Relaxed structures: amorphous Fe64P21B15

A learned potential made each cell by melting and quenching, and DFT then relaxed it at 0 K.

A cell of the glass, with its volume free (15 B, 64 Fe and 21 P atoms), relaxed in r2SCAN:
100
Lattice="10.2908 0 0 0 10.2908 0 0 0 10.2908" pbc="T T T"
Fe 4.935 6.604 0.085
Fe 8.812 2.301 0.206
P 6.449 2.373 0.273
Fe 1.176 4.536 0.259
P 7.121 5.794 0.306
P 3.483 4.725 0.425
B 3.735 8.397 0.619
B 1.973 8.663 0.658
Fe 8.856 7.388 0.902
Fe 9.268 4.865 1.054
P 6.41 9.378 1.141
Fe 2.544 6.68 1.175
Fe 4.272 0.187 1.359
P 9.633 0.507 1.424
Fe 2.831 2.711 1.446
B 0.479 6.204 1.59
Fe 1.565 0.373 1.739
Fe 7.295 3.864 1.923
Fe 10.186 2.78 2.045
B 4.43 7.354 1.953
Fe 6.557 7.287 2.059
Fe 7.573 1.438 2.204
Fe 0.57 8.146 2.24
Fe 5.267 2.34 2.413
Fe 4.38 5.26 2.395
Fe 8.229 9.439 2.387
Fe 1.705 4.865 2.631
Fe 3.09 8.734 2.629
P 8.696 7.49 3.129
B 9.083 4.212 3.155
B 3.169 6.657 3.162
P 1.611 2.103 3.31
Fe 5.657 9.762 3.305
Fe 3.637 0.955 3.56
P 5.749 4.156 3.709
Fe 7.474 5.639 3.687
Fe 9.851 0.807 3.773
Fe 10.127 6.02 3.817
P 1.529 9.731 3.837
Fe 3.325 3.485 3.912
B 7.761 0.292 4.01
B 6.292 1.326 3.978
Fe 4.864 7.535 3.989
Fe 7.858 2.795 4.339
Fe 0.271 3.456 4.54
Fe 1.864 7.402 4.622
Fe 7.33 8.415 4.625
B 8.892 4.683 4.856
P 1.941 5.165 4.887
Fe 4.297 5.389 5.107
Fe 5.365 2.633 5.227
Fe 3.283 9.488 5.218
B 8.759 9.949 5.29
B 10.155 7.313 5.428
Fe 1.667 1.371 5.491
P 6.231 6.565 5.539
P 5.399 9.181 5.61
Fe 0.46 9.404 5.707
Fe 6.918 0.513 5.885
P 3.894 1.202 5.921
Fe 8.349 6.405 5.981
B 8.929 8.393 6.046
Fe 9.354 1.562 6.165
Fe 2.988 3.39 6.322
B 7.053 2.514 6.379
Fe 0.108 5.283 6.353
P 0.746 3.064 6.73
Fe 4.482 7.469 6.721
Fe 8.395 4.028 6.778
P 2.343 8.269 6.833
Fe 2.422 6.023 6.91
Fe 6.937 8.217 7.162
P 4.252 5.015 7.397
Fe 0.235 7.594 7.511
Fe 5.283 1.885 7.649
Fe 8.904 9.836 7.553
B 6.556 3.577 7.676
Fe 1.343 10.174 7.808
Fe 6.419 5.791 7.956
P 2.993 1.507 8.156
Fe 7.777 1.886 8.216
P 6.655 10.289 8.159
P 1.038 5.547 8.491
P 9.893 1.247 8.648
Fe 9.996 3.596 8.63
B 5.161 7.524 8.566
Fe 2.711 3.692 8.729
Fe 8.882 5.979 8.665
Fe 2.956 7.857 8.999
P 9.046 8.255 9.093
Fe 5.238 4.13 9.275
Fe 7.642 4.027 9.407
Fe 5.101 9.37 9.533
Fe 6.927 7.813 9.636
Fe 2.838 10.185 9.756
Fe 1.35 1.906 9.991
Fe 4.275 2.01 9.966
Fe 0.641 7.108 10.027
Fe 0.337 9.586 10.009
Fe 8.047 10.201 10.106

A cell of the glass, with its volume free (15 B, 64 Fe and 21 P atoms), relaxed in r2SCAN:
100
Lattice="10.2764 0 0 0 10.2764 0 0 0 10.2764" pbc="T T T"
Fe 5.471 4.119 0.18
Fe 9.07 5.939 0.174
Fe 4.511 0.614 0.326
B 1.514 6.117 0.355
Fe 7.907 8.612 0.44
B 1.918 2.994 0.5
Fe 0.528 4.415 0.567
B 9.943 7.894 0.586
B 7.432 4.695 0.796
Fe 1.65 8.796 0.785
Fe 7.028 2.359 0.851
Fe 4.561 6.351 1.285
B 2.598 6.983 1.33
Fe 3.974 8.734 1.476
P 0.683 0.494 1.621
Fe 8.661 0.755 1.597
B 4.326 4.361 1.845
Fe 6.943 6.475 1.801
B 8.875 7.26 1.776
Fe 0.584 6.754 2.066
Fe 6.324 0.133 2.229
Fe 8.643 3.599 2.16
Fe 0.933 2.549 2.331
Fe 2.427 5.101 2.323
Fe 9.831 9.039 2.344
P 4.169 0.611 2.455
Fe 5.402 2.698 2.734
P 7.537 8.628 2.701
P 0.255 4.732 2.864
B 4.95 7.44 3.026
P 7.454 1.735 3.297
Fe 2.83 7.407 3.292
Fe 2.022 9.781 3.264
P 3.521 3.654 3.516
Fe 5.041 5.406 3.647
P 7.371 5.403 3.618
B 0.814 8.047 3.64
Fe 8.966 7.253 3.899
Fe 4.532 9.286 3.944
Fe 3.291 1.57 4.17
B 0.1 9.546 4.225
P 1.166 1.315 4.342
Fe 8.344 10.027 4.268
Fe 6.494 7.426 4.388
Fe 9.429 2.321 4.544
Fe 7.035 3.466 4.588
Fe 1.478 3.694 4.564
Fe 9.216 4.779 4.57
Fe 1.241 6.158 4.615
Fe 5.953 0.97 5.086
Fe 4.842 3.18 5.347
Fe 4.142 7.339 5.31
Fe 0.564 8.27 5.75
Fe 2.829 9.811 5.734
P 9.548 6.465 5.935
P 5.678 8.993 5.856
Fe 0.054 0.331 6.041
B 8.534 3.523 5.987
P 5.113 5.348 5.973
B 3.836 1.432 6.078
Fe 8.009 8.187 6.176
P 8.124 0.478 6.433
Fe 1.861 2.11 6.411
Fe 7.484 5.233 6.52
P 2.195 4.424 6.698
Fe 10.23 4.448 6.765
P 2.38 7.661 6.757
B 5.206 1.573 7.033
Fe 7.072 2.465 6.956
Fe 5.958 7.108 7.27
Fe 3.524 5.975 7.431
Fe 9.465 2.357 7.48
Fe 4.134 3.45 7.726
Fe 6.323 10.104 7.734
Fe 4.147 8.726 7.766
Fe 9.28 9.245 7.896
Fe 3.528 0.842 8.104
Fe 9.109 6.346 8.085
P 6.301 4.2 8.223
P 0.76 0.967 8.286
Fe 1.709 9.309 8.275
Fe 1.27 5.585 8.621
P 7.544 7.982 8.574
Fe 1.6 3.138 8.653
B 9.984 4.265 8.874
Fe 8.202 1.007 9.02
Fe 5.782 1.991 8.991
P 0.399 7.719 9.071
P 4.697 6.216 9.219
Fe 8.152 3.651 9.424
Fe 6.832 6.034 9.545
Fe 2.852 7.381 9.552
B 3.336 9.476 9.691
Fe 5.48 8.409 9.773
P 3.669 2.557 9.866
Fe 10.001 9.906 10.059
Fe 2.065 0.943 10.186
Fe 10.038 2.237 10.25
Fe 3.075 4.735 10.196
P 6.578 0.138 10.261

A cell of the glass, with its volume free (15 B, 64 Fe and 21 P atoms), relaxed in r2SCAN:
100
Lattice="10.2717 0 0 0 10.2717 0 0 0 10.2717" pbc="T T T"
P 2.134 9.157 0.035
Fe 4.575 5.29 0.182
Fe 6.285 1.327 0.272
Fe 10.125 2.057 0.333
Fe 1.854 4.147 0.429
P 6.922 5.097 0.361
P 2.489 6.416 0.357
Fe 10.118 8.821 0.352
Fe 7.453 8.782 0.714
Fe 0.34 6.22 0.861
P 8.901 0.341 1.147
P 5.415 9.709 1.132
Fe 3.827 2.306 1.166
B 9.076 7.443 1.548
Fe 1.085 0.291 1.626
Fe 7.799 2.923 1.708
P 10.2 3.898 1.659
Fe 8.501 5.4 1.811
Fe 3.424 9.44 1.796
B 5.779 2.277 2.011
P 3.498 4.362 2.118
Fe 7.039 0.406 2.439
Fe 1.22 8.026 2.35
Fe 6.08 4.66 2.577
Fe 1.663 2.686 2.727
Fe 7.265 7.301 2.712
Fe 1.499 5.309 2.829
Fe 9.251 9.109 2.846
P 2.974 0.942 2.949
Fe 9.656 1.538 2.902
P 3.574 7.876 3.203
Fe 9.773 6.625 3.458
B 6.164 1.804 3.633
Fe 4.458 2.9 3.577
B 7.913 1.952 3.673
B 7.892 5.394 3.688
Fe 4.137 5.84 3.653
Fe 9.633 3.934 3.752
Fe 4.778 0.043 4.051
Fe 2.29 9.412 4.188
B 0.448 8.35 4.34
P 6.443 8.73 4.281
B 0.62 2.355 4.522
Fe 7.116 3.59 4.564
Fe 0.214 0.161 4.669
Fe 2.061 6.858 4.667
Fe 2.209 4.063 4.761
B 0.525 5.358 4.812
Fe 6.349 6.451 4.897
Fe 7.126 0.513 5.046
Fe 2.603 1.545 5.126
P 5.079 4.51 5.089
Fe 8.722 8.275 5.122
B 5.365 1.84 5.162
Fe 8.978 1.939 5.421
Fe 4.316 8.186 5.422
Fe 8.746 5.528 5.528
B 0.068 6.972 5.454
B 2.979 9.941 6.021
Fe 0.113 3.67 6.179
B 8.223 3.571 6.348
Fe 1.161 8.642 6.419
Fe 4.347 3.012 6.483
Fe 6.744 8.688 6.501
Fe 4.854 0.423 6.569
P 0.602 1.358 6.705
Fe 6.697 2.261 6.766
Fe 6.525 4.702 6.791
Fe 1.118 5.76 6.803
Fe 9.356 9.893 6.859
P 2.424 3.797 7.021
P 2.933 7.091 7.018
P 7.337 6.686 7.136
Fe 9.445 7.303 7.314
B 4.975 8.825 7.281
P 7.337 0.333 7.448
Fe 2.761 1.341 7.604
Fe 8.753 4.897 7.835
Fe 5.17 6.943 7.892
Fe 8.954 2.229 8.022
Fe 3.152 9.15 7.977
P 4.907 4.667 8.194
P 5.215 1.694 8.436
Fe 0.873 3.362 8.506
Fe 2.827 5.486 8.583
B 9.82 8.798 8.58
Fe 0.874 0.223 8.781
Fe 1.303 7.6 8.887
Fe 5.81 9.599 8.941
P 0.319 5.566 8.952
Fe 3.668 3.133 9.126
Fe 6.698 3.396 9.112
Fe 8.537 0.061 9.275
Fe 8.755 7.021 9.665
Fe 3.79 0.449 9.821
P 6.316 7.196 9.857
P 1.992 1.917 9.964
B 8.135 2.097 9.96
Fe 8.96 4.101 9.986
Fe 4.106 7.902 10.052

A cell of the glass, with its volume free (15 B, 64 Fe and 21 P atoms), relaxed in r2SCAN:
100
Lattice="10.2622 0 0 0 10.2622 0 0 0 10.2622" pbc="T T T"
Fe 6.313 3.108 0.146
Fe 1.731 6.035 0.114
Fe 9.76 0.704 0.569
P 3.968 6.784 0.613
Fe 7.219 0.558 0.719
P 6.152 8.284 0.778
Fe 1.88 10.161 0.807
B 8.189 2.587 0.901
Fe 2.591 3.293 0.896
P 8.802 8.904 0.861
Fe 10.037 3.591 1.068
Fe 6.09 5.613 1.075
B 0.403 8.825 1.533
Fe 4.869 1.635 1.749
Fe 9.846 6.894 1.729
P 3.809 9.764 1.834
Fe 2.244 7.735 1.942
B 6.807 2.202 1.988
B 5.438 3.695 2.02
P 1.16 5.241 2.02
P 0.779 1.922 2.077
Fe 3.494 5.283 2.23
Fe 7.626 4.079 2.292
Fe 4.817 7.894 2.589
Fe 7.416 8.376 2.646
Fe 2.75 1.294 2.665
Fe 8.78 1.8 2.75
B 3.952 3.249 2.922
P 7.93 6.169 2.875
Fe 0.73 10.128 2.969
Fe 6.689 0.445 3.319
Fe 1.836 3.575 3.254
B 0.598 8.098 3.25
Fe 9.737 4.75 3.478
Fe 5.602 5.279 3.478
P 8.876 9.956 3.598
Fe 4.439 10.261 3.898
Fe 6.095 2.788 3.981
Fe 1.491 6.207 4.027
P 3.758 6.674 4.046
B 5.92 8.813 4.125
Fe 2.559 8.657 4.329
Fe 9.342 7.124 4.429
Fe 0.497 1.823 4.479
P 8.495 3.163 4.477
B 2.09 0.397 4.551
Fe 3.373 2.105 4.702
Fe 3.587 4.536 4.847
Fe 7.595 5.148 4.881
P 0.781 3.974 5.129
Fe 7.715 8.808 5.178
Fe 0.159 9.449 5.18
Fe 8.491 1.122 5.333
Fe 5.877 6.957 5.294
B 3.414 0.139 5.714
P 5.729 4.385 5.816
P 0.885 7.427 5.843
Fe 5.361 1.509 5.984
B 7.908 6.883 6.035
Fe 5.098 9.304 5.974
Fe 3.077 6.932 6.113
Fe 9.545 5.369 6.399
Fe 1.749 1.243 6.505
P 3.448 3.021 6.64
Fe 7.515 3.042 6.553
P 7.054 0.141 6.723
Fe 1.92 4.71 6.809
Fe 2.19 9.112 6.92
P 9.812 0.264 6.992
Fe 10.067 2.712 6.951
Fe 9.335 7.912 7.319
P 4.777 7.615 7.366
Fe 4.324 5.279 7.488
Fe 7.154 5.568 7.525
Fe 6.943 8.229 7.45
Fe 3.816 0.801 7.807
B 8.731 4.104 7.93
Fe 1.123 6.63 7.901
Fe 5.258 3.182 8.003
B 7.169 3.554 8.541
Fe 0.882 0.56 8.701
Fe 6.459 1.107 8.664
Fe 2.674 3.015 8.664
B 2.462 5.15 8.704
Fe 0.339 4.386 8.752
Fe 3.191 7.262 8.851
Fe 8.559 9.816 8.855
P 2.741 9.469 9.093
Fe 8.748 2.328 9.191
B 6.07 4.825 9.2
Fe 5.693 6.885 9.261
B 6.602 9.274 9.402
P 9.849 6.312 9.519
Fe 7.968 7.451 9.642
P 0.809 2.446 9.691
Fe 0.693 8.365 9.744
P 4.388 2.054 9.822
Fe 4.106 4.741 9.927
Fe 8.185 4.776 9.999
Fe 4.774 10.057 10.072
